Relaxed structures from a DFT study of these cases:
- an N vacancy with added O near the interface of SiO2 on Si3N4
- an N vacancy near the interface of SiO2 on Si3N4

They can include metastable forms and reference structures, such as a clean host or a free molecule. Learned potentials proposed many of the starting structures, and made any amorphous part.

A periodic cell (H11N80O76Si97, net moment 1 μB), relaxed in r2SCAN:
264
Lattice="11.3 0 0 0 11.3 0 0.0291 0.0511 25.4063" pbc="T T T"
O 6.297 10.15 0.135
Si 6.866 8.63 0.24
N 1.79 6.476 0.336
Si 3.207 9.738 0.307
O 10.503 10.592 0.312
O 8.984 5.914 0.368
N 10.712 7.868 0.419
Si 9.626 2.256 0.679
O 4.986 5.933 0.789
N 4.181 8.373 0.811
O 11.079 2.948 0.931
N 1.667 9.271 0.872
Si 1.148 2.016 1.049
Si 6.117 4.808 1.079
N 3.77 11.153 1.086
N 8.297 3.102 1.282
Si 3.473 3.832 1.315
Si 5.504 10.919 1.279
Si 10.005 6.621 1.405
N 6.26 1.047 1.611
O 2.554 2.537 1.659
N 5.082 3.52 1.72
N 9.257 0.87 1.819
N 6.626 7.971 1.827
Si 10.616 11.127 1.876
N 11.2 5.507 1.991
Si 1.522 6.132 1.956
Si 7.77 1.601 2.068
N 0.673 0.881 2.211
N 2.711 4.962 2.33
N 7.105 5.288 2.427
Si 5.027 8.42 2.371
Si 1.298 9.19 2.57
Si 5.513 2.164 2.721
Si 8.033 3.898 2.795
N 10.975 9.77 2.848
N 5.203 10.059 2.798
Si 7.393 6.929 2.949
N 9.15 7.109 2.898
H 10.262 9.055 2.948
Si 3.752 11.021 2.882
N 1.472 7.54 3.071
N 7.071 2.553 3.407
Si 10.979 4.608 3.442
H 3.623 6.886 3.465
N 2.38 10.179 3.505
N 4.302 1.267 3.629
N 0.879 3.419 3.735
N 9.491 3.838 3.726
N 4.404 7.484 3.685
Si 0.706 1.689 3.827
Si 2.383 4.238 3.845
H 9.717 1.84 4.084
N 10.463 1.27 4.448
Si 9.659 6.708 4.534
N 11.163 5.985 4.635
N 6.828 7.373 4.582
N 2.42 5.663 4.731
Si 1.342 6.912 4.72
N 1.955 1.133 4.905
N 3.434 3.516 4.989
Si 3.522 1.853 5.106
N 8.441 5.538 5.114
Si 1.893 10.704 5.094
H 7.41 2.447 5.201
Si 5.244 7.198 5.156
Si 9.033 4.001 5.448
N 0.328 10.39 5.666
Si 10.282 0.291 5.778
Si 7.788 6.829 5.923
N 9.271 7.761 5.85
N 8.066 2.689 5.954
Si 3.311 4.976 5.959
N 4.873 5.651 6.017
N 1.849 7.688 6.212
N 3.076 10.128 6.23
N 8.92 10.662 6.274
H 10.866 4.966 6.358
H 5.557 10.664 6.402
N 10.185 4.269 6.642
N 5.065 8.26 6.556
N 4.176 1.52 6.683
Si 3.353 8.508 6.794
Si 9.298 9.064 6.897
Si 4.287 11.115 6.961
N 10.74 0.831 7.312
N 2.282 5.151 7.372
Si 5.798 5.251 7.43
N 7.008 6.535 7.4
Si 0.364 10.618 7.374
Si 7.475 2.466 7.546
N 6.069 3.523 7.648
Si 1.826 6.775 7.739
N 7.697 9.14 7.748
Si 7.984 10.874 7.75
N 6.803 0.848 7.919
Si 6.329 8.116 7.856
N 10.767 9.266 7.95
N 1.639 0.184 8.145
Si 4.679 2.533 8.09
Si 10.26 3.768 8.236
N 0.596 3.134 8.268
N 3.165 7.672 8.323
Si 0.54 1.471 8.409
N 8.935 2.687 8.499
Si 1.963 4.043 8.632
N 4.225 10.825 8.691
N 4.905 5.523 8.846
N 3.273 3.071 8.889
N 0.585 6.93 8.944
Si 5.668 0.354 9.238
N 8.882 11.134 9.193
Si 0.246 8.587 9.302
Si 4.295 6.995 9.439
Si 2.603 10.945 9.436
N 5.615 8.128 9.466
Si 9.411 1.435 9.584
N 10.225 4.831 9.582
H 5.274 4.963 9.607
N 5.106 1.843 9.713
N 1.701 9.527 9.874
N 11.094 1.247 9.972
H 9.37 4.812 10.119
N 1.71 4.803 10.17
Si 0.248 5.713 10.203
N 6.463 10.635 10.311
Si 3.575 2.277 10.426
N 2.421 0.972 10.673
Si 8.053 11.155 10.685
Si 5.85 9.128 10.843
N 10.904 8.673 10.889
N 8.441 1.556 10.973
N 3.858 6.475 11.031
H 8.796 7.037 11.024
Si 0.65 0.847 11.38
Si 2.927 4.999 11.36
Si 1.173 9.199 11.472
N 3.676 3.453 11.728
N 11.164 6.229 11.834
Si 9.976 7.521 11.754
N 4.438 9.182 11.892
O 7.005 8.728 11.951
Si 3.761 7.63 12.306
N 0.942 10.663 12.286
N 8.663 10.742 12.26
N 2.031 7.994 12.406
Si 9.07 1.16 12.49
N 10.774 1.584 12.602
O 2.227 5.397 12.786
O 5.639 4.69 12.943
Si 1.143 6.595 12.938
Si 7.376 9.931 13.027
N 6.041 11.052 13.099
Si 4.533 3.514 13.279
N 9.642 8.138 13.311
Si 4.558 10.248 13.304
H 10.167 8.991 13.479
O 3.24 11.167 13.542
O 8.029 1.661 13.648
O 5.387 2.217 13.687
N 4.685 7.024 13.719
Si 1.684 10.748 13.817
Si 6.033 5.936 13.9
O 7.492 6.711 13.869
Si 6.518 1.133 14.002
Si 0.1 1.887 14.143
O 1.19 3.073 14.185
O 0.826 6.864 14.519
Si 8.439 7.908 14.497
O 0.882 0.555 14.644
O 3.592 3.76 14.625
N 7.548 9.384 14.646
O 1.517 9.416 14.686
O 4.597 9.438 14.736
O 10.251 2.205 15.217
Si 4.502 7.894 15.194
O 6.191 5.179 15.336
Si 2.237 3.3 15.418
O 6.59 0.568 15.527
Si 1.529 8.004 15.458
O 3.05 7.59 15.819
O 9.136 7.765 15.948
Si 7.199 10.424 16.058
O 2.409 1.881 16.243
O 5.63 7.452 16.289
O 1.522 4.379 16.451
Si 6.312 6.021 16.709
Si 10.24 2.015 16.817
O 10.484 5.786 16.833
O 0.823 8.231 16.886
O 8.737 1.613 17.178
Si 9.297 6.802 17.236
O 0.067 0.961 17.272
O 7.805 6.146 17.337
O 6.113 10.002 17.254
Si 1.676 0.907 17.372
Si 0.216 4.683 17.412
O 1.962 10.585 17.478
O 10.609 3.37 17.583
O 5.447 5.196 17.758
Si 1.205 9.265 18.092
O 4.655 2.834 18.349
Si 7.951 1.834 18.563
O 7.249 3.295 18.592
Si 5.806 10.801 18.641
O 6.817 0.737 18.715
O 2.238 1.599 18.732
Si 5.77 3.953 18.728
O 9.662 7.527 18.654
O 11.076 9.725 18.713
O 4.354 0.197 18.779
O 0.603 5.148 18.898
Si 3.807 1.684 19.123
O 2.073 8.422 19.2
Si 9.966 8.87 19.533
O 9.033 1.532 19.717
O 8.543 9.596 19.768
O 6.01 9.877 19.966
O 5.703 4.635 20.184
O 3.814 6.58 20.207
Si 0.728 5.001 20.503
Si 2.488 7.493 20.483
O 3.923 2.157 20.662
O 1.828 3.835 20.724
O 1.298 6.467 20.95
Si 7.362 9.862 20.865
O 10.602 8.77 21.037
Si 4.815 5.636 21.089
Si 8.959 1.013 21.248
O 10.64 4.564 21.283
O 7.662 0.043 21.506
Si 3.122 3.271 21.512
O 10.236 0.086 21.601
O 2.879 8.479 21.719
O 8.943 2.428 22.042
O 3.968 4.574 21.986
O 5.78 6.559 21.972
O 7.274 8.724 22.017
Si 10.831 9.978 22.128
O 1.109 10.283 22.367
Si 10.034 3.566 22.456
O 2.653 2.465 22.807
Si 6.805 7.414 22.874
O 11.275 2.683 22.977
Si 2.179 9.223 22.961
O 8.083 6.489 23.271
O 10.117 9.471 23.483
Si 1.393 2.934 23.671
O 9.335 4.34 23.702
O 1.434 4.618 23.743
O 1.266 8.156 23.783
O 3.666 6.554 23.996
O 3.213 9.84 24.061
Si 8.322 5.37 24.435
N 6.104 7.792 24.392
Si 2.53 5.506 24.567
H 9.532 1.821 24.714
O 1.486 1.87 24.893
O 6.908 4.771 25.012
Si 4.693 7.174 25.128
Si 9.955 9.273 25.075
O 3.349 4.241 25.173
O 8.437 8.891 25.345
Si 1.068 7.994 25.375

A periodic cell (H11N80O76Si97, charge +1), relaxed in r2SCAN:
264
Lattice="11.3 0 0 0 11.3 0 0.0291 0.0511 25.4063" pbc="T T T"
O 6.3 10.156 0.132
Si 6.868 8.636 0.234
N 1.794 6.48 0.332
Si 3.212 9.746 0.305
O 10.503 10.597 0.318
O 9.001 5.904 0.364
N 10.717 7.874 0.419
Si 9.63 2.261 0.681
O 4.988 5.937 0.785
N 4.185 8.378 0.805
O 11.084 2.955 0.932
N 1.672 9.279 0.871
Si 1.153 2.023 1.052
Si 6.121 4.814 1.077
N 3.775 11.161 1.087
N 8.301 3.108 1.282
Si 3.478 3.838 1.316
Si 5.509 10.925 1.278
Si 10.012 6.624 1.401
N 6.266 1.052 1.615
O 2.557 2.546 1.666
N 5.087 3.526 1.72
N 9.263 0.878 1.825
N 6.628 7.976 1.821
Si 10.62 11.133 1.88
N 11.208 5.515 1.993
Si 1.529 6.14 1.953
Si 7.775 1.606 2.071
N 0.678 0.889 2.215
N 2.72 4.973 2.332
N 7.109 5.295 2.425
Si 5.03 8.426 2.365
Si 1.303 9.199 2.568
Si 5.519 2.171 2.722
Si 8.037 3.905 2.792
N 5.206 10.064 2.797
Si 7.397 6.937 2.942
N 9.154 7.116 2.895
H 10.269 9.059 2.94
N 10.981 9.778 2.854
Si 3.758 11.028 2.881
N 1.478 7.549 3.069
N 7.077 2.56 3.411
Si 10.984 4.618 3.442
H 3.631 6.885 3.458
N 2.385 10.188 3.509
N 4.307 1.274 3.633
N 0.884 3.431 3.739
N 9.495 3.85 3.726
N 4.405 7.492 3.682
Si 0.711 1.701 3.825
Si 2.389 4.249 3.844
H 9.719 1.845 4.071
N 10.468 1.288 4.45
Si 9.662 6.721 4.529
N 11.166 5.997 4.638
N 6.832 7.384 4.58
N 2.421 5.674 4.733
Si 1.345 6.923 4.714
N 1.958 1.146 4.909
N 3.439 3.528 4.993
Si 3.526 1.865 5.102
N 8.445 5.55 5.115
Si 5.247 7.21 5.147
Si 1.895 10.718 5.091
H 7.42 2.455 5.199
Si 9.037 4.013 5.444
N 0.331 10.406 5.674
Si 10.286 0.309 5.775
Si 7.792 6.84 5.918
N 9.273 7.776 5.851
N 8.071 2.701 5.958
Si 3.314 4.989 5.956
N 4.873 5.668 6.021
N 1.853 7.703 6.21
N 3.075 10.146 6.239
N 8.925 10.68 6.277
H 10.87 4.98 6.351
H 5.563 10.676 6.416
N 10.187 4.288 6.643
N 5.068 8.276 6.553
N 4.179 1.534 6.689
Si 3.356 8.524 6.787
Si 9.301 9.079 6.894
Si 4.29 11.13 6.963
N 10.74 0.852 7.314
N 2.288 5.171 7.377
Si 5.8 5.271 7.428
N 7.012 6.554 7.401
Si 0.366 10.64 7.376
Si 7.475 2.489 7.545
N 6.069 3.542 7.651
Si 1.829 6.794 7.734
Si 7.992 10.896 7.748
Si 6.335 8.136 7.838
N 7.704 9.163 7.76
N 6.808 0.867 7.926
N 10.768 9.29 7.96
Si 4.681 2.55 8.083
N 1.637 0.208 8.16
Si 10.258 3.798 8.236
N 0.592 3.16 8.276
N 3.167 7.694 8.324
Si 0.536 1.497 8.405
N 8.931 2.72 8.511
Si 1.964 4.062 8.629
N 4.23 10.841 8.701
N 3.272 3.087 8.889
N 4.91 5.54 8.852
N 0.593 6.952 8.953
Si 5.673 0.375 9.236
N 8.888 11.173 9.198
Si 0.248 8.606 9.303
Si 4.298 7.014 9.427
Si 2.61 10.965 9.437
N 5.622 8.144 9.46
Si 9.412 1.476 9.594
N 10.225 4.856 9.591
H 5.293 4.987 9.612
N 5.111 1.863 9.718
N 1.711 9.543 9.885
N 11.097 1.282 9.978
H 9.36 4.853 10.113
N 1.708 4.823 10.173
Si 0.249 5.737 10.203
N 6.471 10.657 10.323
Si 3.581 2.298 10.418
N 2.437 0.987 10.695
Si 8.063 11.187 10.679
Si 5.886 9.132 10.819
N 10.907 8.692 10.9
N 8.442 1.584 10.998
N 3.86 6.502 11.031
H 8.798 7.053 11.06
Si 2.928 5.021 11.347
Si 0.662 0.883 11.375
Si 1.171 9.225 11.472
N 3.674 3.481 11.72
N 11.176 6.254 11.849
Si 9.984 7.544 11.773
O 7.032 8.729 11.941
N 4.469 9.173 11.907
Si 3.741 7.637 12.305
N 0.95 10.695 12.281
N 8.699 10.761 12.251
N 2.033 8.034 12.445
Si 9.087 1.18 12.504
N 10.783 1.614 12.608
O 2.26 5.434 12.789
O 5.614 4.744 12.943
Si 1.153 6.607 12.95
Si 7.444 9.925 12.996
N 6.07 11.046 13.073
Si 4.594 10.255 13.239
Si 4.52 3.547 13.26
N 9.627 8.173 13.333
O 5.389 2.234 13.598
H 10.224 8.965 13.553
O 8.034 1.624 13.699
O 3.235 10.968 13.691
N 4.688 7.086 13.75
Si 1.61 10.726 13.834
Si 6.039 5.962 13.911
O 7.484 6.749 13.892
Si 6.5 1.155 13.967
Si 0.121 1.939 14.136
O 1.218 3.115 14.182
O 0.843 6.838 14.541
Si 8.444 7.925 14.533
O 0.92 0.614 14.631
O 3.618 3.763 14.635
O 1.244 9.428 14.693
N 7.549 9.417 14.656
O 4.921 9.515 14.893
O 10.274 2.254 15.208
Si 4.521 7.882 15.24
O 6.2 5.188 15.334
Si 2.254 3.308 15.432
O 6.362 0.52 15.482
Si 1.447 8.036 15.466
Si 6.368 10.2 15.665
O 3.032 7.834 15.765
O 9.132 7.777 15.979
O 2.425 1.882 16.247
O 5.612 7.421 16.34
O 1.536 4.381 16.466
Si 6.33 5.978 16.735
Si 10.251 2.015 16.805
O 10.482 5.768 16.824
O 0.819 8.182 16.931
O 8.746 1.584 17.127
O 0.074 0.947 17.238
O 6.087 9.934 17.227
O 7.815 6.134 17.347
Si 9.313 6.791 17.257
Si 1.68 0.889 17.362
Si 0.221 4.676 17.425
O 1.963 10.559 17.446
O 10.621 3.355 17.595
O 5.449 5.144 17.75
Si 1.22 9.248 18.114
O 4.655 2.796 18.351
Si 7.964 1.792 18.52
O 6.84 0.679 18.625
O 7.248 3.247 18.567
Si 5.814 10.771 18.626
O 2.239 1.556 18.731
Si 5.774 3.908 18.736
O 9.685 7.507 18.668
O 11.092 9.712 18.727
O 4.365 0.167 18.755
O 0.603 5.156 18.902
Si 3.805 1.651 19.128
O 2.109 8.417 19.205
Si 9.985 8.853 19.552
O 9.038 1.491 19.676
O 8.557 9.574 19.755
O 6.034 9.836 19.925
O 5.721 4.611 20.178
O 3.838 6.567 20.21
Si 0.744 4.995 20.509
Si 2.516 7.483 20.497
O 3.923 2.123 20.663
O 1.847 3.827 20.703
Si 7.376 9.842 20.853
O 1.321 6.46 20.951
Si 4.834 5.614 21.093
O 10.613 8.753 21.051
Si 8.968 1 21.221
O 10.656 4.56 21.281
Si 3.127 3.251 21.51
O 7.66 11.336 21.467
O 10.238 0.07 21.58
O 2.9 8.477 21.724
O 8.956 2.422 21.997
O 3.986 4.547 21.977
O 5.803 6.534 21.971
O 7.277 8.713 22.004
Si 10.844 9.975 22.132
Si 10.038 3.558 22.448
O 1.123 10.282 22.353
O 2.646 2.453 22.801
Si 6.815 7.406 22.877
O 11.275 2.676 22.978
Si 2.191 9.227 22.962
O 8.099 6.494 23.276
O 10.126 9.482 23.487
Si 1.393 2.932 23.672
O 9.324 4.326 23.686
O 1.441 4.616 23.732
O 1.272 8.164 23.78
O 3.67 6.552 23.989
O 3.22 9.85 24.059
Si 8.329 5.366 24.433
N 6.106 7.795 24.385
Si 2.532 5.507 24.564
H 9.537 1.822 24.718
O 1.492 1.873 24.897
O 6.912 4.777 25.011
Si 4.694 7.177 25.123
Si 9.958 9.279 25.079
O 3.348 4.242 25.173
O 8.439 8.891 25.337
Si 1.073 8.001 25.373

A periodic cell (H11N80O76Si97, net moment 1 μB), relaxed in r2SCAN:
264
Lattice="11.3 0 0 0 11.3 0 0.0291 0.0511 25.4063" pbc="T T T"
O 6.302 10.139 0.131
Si 6.878 8.622 0.234
N 1.796 6.461 0.33
Si 3.219 9.725 0.301
O 10.513 10.587 0.31
O 8.984 5.911 0.373
N 10.723 7.86 0.414
Si 9.632 2.245 0.673
O 4.996 5.918 0.788
N 4.189 8.359 0.805
O 11.091 2.933 0.911
N 1.677 9.262 0.863
Si 1.162 2.006 1.045
Si 6.126 4.794 1.081
N 3.778 11.143 1.084
N 8.31 3.095 1.286
Si 3.481 3.823 1.321
Si 5.512 10.909 1.278
Si 10.011 6.618 1.403
N 6.27 1.037 1.614
O 2.56 2.533 1.671
N 5.09 3.508 1.725
N 9.263 0.86 1.813
N 6.634 7.963 1.818
Si 10.623 11.122 1.874
N 11.203 5.501 1.99
Si 1.526 6.125 1.952
Si 7.78 1.593 2.07
N 0.679 0.877 2.208
N 2.719 4.96 2.329
N 7.112 5.279 2.426
Si 5.034 8.41 2.362
Si 1.305 9.186 2.562
Si 5.522 2.153 2.725
Si 8.041 3.89 2.798
N 10.982 9.764 2.844
N 5.207 10.048 2.796
Si 7.397 6.923 2.942
N 9.153 7.113 2.89
H 10.269 9.048 2.938
Si 3.758 11.013 2.882
N 1.473 7.536 3.062
N 7.081 2.544 3.409
Si 10.98 4.612 3.447
H 3.625 6.867 3.436
N 2.382 10.176 3.505
N 4.309 1.26 3.632
N 0.878 3.423 3.732
N 9.495 3.838 3.734
N 4.4 7.469 3.664
Si 0.707 1.693 3.819
Si 2.383 4.24 3.843
H 9.726 1.875 4.079
N 10.46 1.282 4.434
Si 9.659 6.72 4.526
N 11.16 5.991 4.634
N 6.818 7.37 4.567
N 2.412 5.666 4.726
Si 1.339 6.917 4.714
N 1.955 1.137 4.895
N 3.429 3.52 4.989
Si 3.519 1.858 5.102
N 8.443 5.549 5.098
Si 5.231 7.194 5.138
Si 1.883 10.711 5.089
H 7.415 2.453 5.206
Si 9.03 4.017 5.455
N 0.316 10.414 5.664
Si 10.273 0.317 5.771
N 9.259 7.778 5.834
Si 7.782 6.834 5.905
N 8.062 2.709 5.964
Si 3.295 4.983 5.961
N 4.855 5.658 6.018
N 1.84 7.7 6.202
N 3.058 10.141 6.235
N 8.907 10.691 6.258
H 10.846 4.997 6.383
H 5.536 10.673 6.418
N 5.051 8.269 6.522
N 4.163 1.534 6.684
N 10.163 4.303 6.664
Si 3.344 8.518 6.785
Si 9.284 9.089 6.873
Si 4.264 11.13 6.967
N 10.726 0.864 7.304
N 2.261 5.171 7.37
Si 5.778 5.268 7.433
N 6.998 6.541 7.378
Si 0.35 10.649 7.371
Si 7.457 2.491 7.551
N 6.049 3.541 7.648
Si 1.81 6.799 7.737
N 7.687 9.162 7.722
Si 7.972 10.898 7.738
Si 6.324 8.127 7.806
N 6.789 0.873 7.912
N 10.743 9.295 7.935
Si 4.655 2.554 8.087
N 1.619 0.218 8.152
N 0.569 3.167 8.292
Si 10.235 3.801 8.259
N 3.152 7.693 8.32
Si 0.515 1.502 8.414
N 8.908 2.719 8.523
Si 1.943 4.075 8.639
N 4.201 10.847 8.694
N 3.244 3.087 8.882
N 4.881 5.536 8.852
N 0.559 6.96 8.936
Si 5.648 0.383 9.224
N 8.872 11.162 9.183
Si 0.205 8.614 9.292
Si 4.285 7.02 9.442
N 5.629 8.121 9.396
Si 2.58 10.965 9.443
Si 9.38 1.464 9.604
N 10.205 4.867 9.603
H 5.255 4.976 9.611
N 5.082 1.866 9.713
N 1.649 9.559 9.863
N 11.065 1.281 9.98
H 9.358 4.842 10.152
N 1.705 4.858 10.169
Si 0.232 5.754 10.209
N 6.457 10.651 10.271
Si 3.547 2.305 10.423
N 2.396 0.994 10.686
Si 5.822 9.145 10.736
Si 8.034 11.152 10.667
N 10.856 8.695 10.883
N 8.404 1.548 10.995
N 3.861 6.54 11.058
H 8.757 7.051 11.072
Si 0.609 0.869 11.387
Si 2.929 5.062 11.357
Si 1.128 9.224 11.46
N 4.327 9.264 11.6
N 3.653 3.498 11.707
N 11.145 6.264 11.847
Si 9.945 7.549 11.778
O 6.89 8.707 11.924
Si 3.749 7.761 12.314
N 0.902 10.684 12.286
N 8.58 10.711 12.253
N 1.995 8.034 12.391
Si 8.998 1.123 12.52
N 10.699 1.568 12.621
O 2.228 5.436 12.791
Si 1.137 6.627 12.937
O 5.542 4.788 12.956
Si 7.282 9.898 13
Si 4.384 10.198 13.1
N 5.915 10.987 13.089
Si 4.487 3.557 13.26
N 9.599 8.192 13.332
H 10.132 9.041 13.495
O 5.35 2.245 13.598
O 3.183 11.2 13.582
O 7.932 1.561 13.691
N 4.751 7.22 13.756
Si 1.621 10.759 13.828
Si 6.014 6.006 13.918
O 7.498 6.728 13.895
Si 6.386 1.093 13.979
Si 0.035 1.881 14.152
O 1.142 3.054 14.179
O 0.823 6.872 14.523
Si 8.406 7.949 14.53
O 3.551 3.759 14.615
O 0.811 0.551 14.664
O 1.438 9.43 14.692
N 7.455 9.398 14.655
O 10.188 2.193 15.229
O 6.177 5.186 15.321
Si 4.537 7.983 15.3
Si 2.202 3.276 15.404
O 4.848 9.594 15.418
O 6.329 0.517 15.513
Si 1.508 8.021 15.456
O 3.047 7.67 15.796
Si 6.343 10.198 15.777
O 9.106 7.808 15.98
O 2.415 1.855 16.212
O 5.63 7.399 16.379
O 1.473 4.327 16.455
Si 6.332 5.968 16.724
Si 10.206 1.991 16.829
O 10.494 5.811 16.822
O 0.82 8.213 16.898
O 8.734 1.49 17.216
Si 9.298 6.811 17.24
O 0.086 1.002 17.291
O 7.83 6.102 17.331
Si 1.693 0.896 17.359
Si 0.168 4.66 17.407
O 6.429 10.016 17.389
O 1.957 10.57 17.461
O 10.499 3.384 17.562
O 5.48 5.121 17.759
Si 1.217 9.25 18.096
O 4.737 2.769 18.359
Si 8.002 1.814 18.614
O 7.331 3.29 18.599
O 4.416 0.135 18.736
O 2.302 1.562 18.708
Si 5.833 3.904 18.743
O 9.662 7.522 18.666
O 11.093 9.714 18.723
Si 5.907 10.801 18.719
O 6.824 0.791 18.899
O 0.572 5.093 18.897
Si 3.867 1.625 19.11
O 2.098 8.406 19.195
Si 9.989 8.857 19.549
O 9.107 1.523 19.748
O 8.576 9.595 19.803
O 6.05 9.868 20.038
O 5.751 4.605 20.19
O 3.846 6.551 20.188
Si 0.744 4.963 20.498
Si 2.518 7.463 20.469
O 3.947 2.104 20.652
O 1.849 3.797 20.703
O 1.328 6.431 20.923
Si 7.413 9.848 20.921
O 10.639 8.749 21.045
Si 4.843 5.607 21.077
Si 9.013 0.999 21.279
O 10.667 4.544 21.304
Si 3.145 3.231 21.49
O 10.295 0.077 21.616
O 7.725 11.324 21.563
O 2.908 8.439 21.714
O 3.989 4.54 21.959
O 5.795 6.542 21.967
O 8.969 2.413 22.072
O 7.323 8.696 22.052
Si 10.875 9.96 22.132
O 1.154 10.259 22.36
Si 10.063 3.55 22.479
O 2.677 2.44 22.794
Si 6.822 7.382 22.881
O 11.302 2.659 22.99
Si 2.214 9.192 22.955
O 8.093 6.448 23.27
O 10.151 9.459 23.484
Si 1.426 2.916 23.669
O 9.368 4.322 23.729
O 1.461 4.6 23.729
O 1.288 8.135 23.776
O 3.682 6.535 23.994
O 3.241 9.815 24.055
Si 8.335 5.345 24.445
N 6.119 7.771 24.392
Si 2.544 5.492 24.565
H 9.526 1.807 24.711
O 1.526 1.858 24.896
O 6.918 4.747 25.016
Si 4.705 7.159 25.128
Si 9.969 9.267 25.073
O 3.359 4.226 25.177
O 8.447 8.889 25.331
Si 1.079 7.982 25.368
